Relaxed surfaces of Ti2InC (P63/mmc)

Miller indices refer to the conventional cell with roughly a = 3.1 Å, c = 14.1 Å. A slab's termination, or an adsorbate's site, needn't be the most stable one. Unless it was free, the lattice is the bulk crystal's, which may come from another functional.

A (0001) slab with NH added as an adsorbate (C6HIn6NTi12), relaxed in RPBE with the first 15 atoms held:
26
Lattice="0 5.4862 0 -4.7512 2.7431 0 0 0 26.5713" pbc="T T F"
In -1.584 0.914 6.071
In -3.167 3.657 6.071
In 0 3.657 6.071
Ti -3.167 1.829 8.564
Ti 0 1.829 8.564
Ti -1.584 4.572 8.564
C 0 0 9.686
C -1.584 2.743 9.686
C -3.167 5.486 9.686
Ti -1.584 0.914 10.799
Ti -3.167 3.657 10.799
Ti 0 3.657 10.799
In -3.167 1.829 13.272
In 0 1.829 13.272
In -1.584 4.572 13.272
Ti -1.583 0.914 15.681
Ti -3.167 3.658 15.762
Ti 0 3.657 15.762
C -0.002 0.001 16.858
C -1.584 2.74 16.858
C -3.165 5.488 16.859
Ti -3.05 1.762 17.995
Ti -0.117 1.76 17.996
Ti -1.584 4.707 17.996
N -1.584 0.914 19.219
H -1.584 0.915 20.244

A (0001) slab with NH added as an adsorbate (C6HIn6NTi12), relaxed in RPBE with the first 15 atoms held:
26
Lattice="0 5.4862 0 -4.7512 2.7431 0 0 0 26.5713" pbc="T T F"
In -1.584 0.914 6.071
In -3.167 3.657 6.071
In 0 3.657 6.071
Ti -3.167 1.829 8.564
Ti 0 1.829 8.564
Ti -1.584 4.572 8.564
C 0 0 9.686
C -1.584 2.743 9.686
C -3.167 5.486 9.686
Ti -1.584 0.914 10.799
Ti -3.167 3.657 10.799
Ti 0 3.657 10.799
In -3.167 1.829 13.272
In 0 1.829 13.272
In -1.584 4.572 13.272
Ti -1.634 0.944 15.752
Ti -3.116 3.687 15.752
Ti -4.75 6.343 15.751
C -4.751 2.743 16.682
C -1.583 2.744 16.947
C -3.167 5.487 16.948
Ti 0 1.699 17.962
Ti -3.28 1.895 17.963
Ti -1.47 4.638 17.963
N -4.75 8.228 19.229
H -4.746 2.745 20.255

A (0001) slab with NH2 added as an adsorbate (C6H2In6NTi12), relaxed in RPBE with the first 15 atoms held:
27
Lattice="0 5.4862 0 -4.7512 2.7431 0 0 0 26.5713" pbc="T T F"
In -1.584 0.914 6.071
In -3.167 3.657 6.071
In 0 3.657 6.071
Ti -3.167 1.829 8.564
Ti 0 1.829 8.564
Ti -1.584 4.572 8.564
C 0 0 9.686
C -1.584 2.743 9.686
C -3.167 5.486 9.686
Ti -1.584 0.914 10.799
Ti -3.167 3.657 10.799
Ti 0 3.657 10.799
In -3.167 1.829 13.272
In 0 1.829 13.272
In -1.584 4.572 13.272
Ti -1.576 0.92 15.708
Ti -3.173 3.652 15.752
Ti -0.007 3.655 15.752
C -1.586 2.741 16.879
C -3.168 5.486 16.858
C -0.003 5.485 16.878
Ti -0.063 1.789 17.988
Ti -1.608 4.644 17.952
Ti -3.117 7.259 17.956
N -1.488 0.992 19.449
H -1.91 1.685 20.087
H -1.169 5.743 20.097
